Relaxed structures: Fm-3m HoAs(100) on Fm-3m Pd(100)

1 cell of HoAs(100) on 2 of Pd(100), with [01-1] along [001]; the film is strained by −4.4% and −4.4% in the plane and +1.1% along its normal. The learned potential PET-MAD placed the film on the substrate, for up to three pairs of terminations. DFT then relaxed up to 6 Å on each side of the interface, with the rest of the substrate held and the rest of the film rigid, and the same atoms of each slab alone.

The interface (4 As, 4 Ho and 12 Pd atoms), relaxed in r2SCAN+rVV10:
20
Lattice="2.7557 2.7557 0 -2.7557 2.7557 0 0 0 34.56" pbc="T T F"
Pd -1.376 1.379 6.956
Pd -1.376 4.134 6.956
Pd -2.755 2.756 8.875
Pd 0.001 2.756 8.875
Pd -1.377 1.379 10.807
Pd 1.379 1.379 10.807
Pd 0.001 0.001 12.742
Pd 0.001 2.757 12.742
Pd -1.377 4.134 14.648
Pd -1.377 1.378 14.735
Pd -2.755 2.756 16.705
Pd 0.001 2.756 16.705
As -1.377 1.377 18.579
Ho -1.377 4.133 18.87
Ho 1.378 4.132 21.648
As -1.377 4.132 21.688
As 1.378 4.133 24.539
Ho -1.377 4.131 24.571
Ho 1.376 4.133 27.394
As 1.377 1.377 27.576

The strained slab of Fm-3m HoAs(100) alone (4 As and 4 Ho atoms), relaxed in r2SCAN+rVV10:
8
Lattice="2.7557 2.7557 0 -2.7557 2.7557 0 0 0 22.4" pbc="T T F"
As 1.376 4.129 6.757
Ho -1.38 4.129 6.937
Ho 1.376 4.128 9.732
As -1.379 4.128 9.778
Ho -1.378 4.126 12.683
As 1.378 4.127 12.651
Ho 1.376 4.127 15.506
As -1.379 4.127 15.688
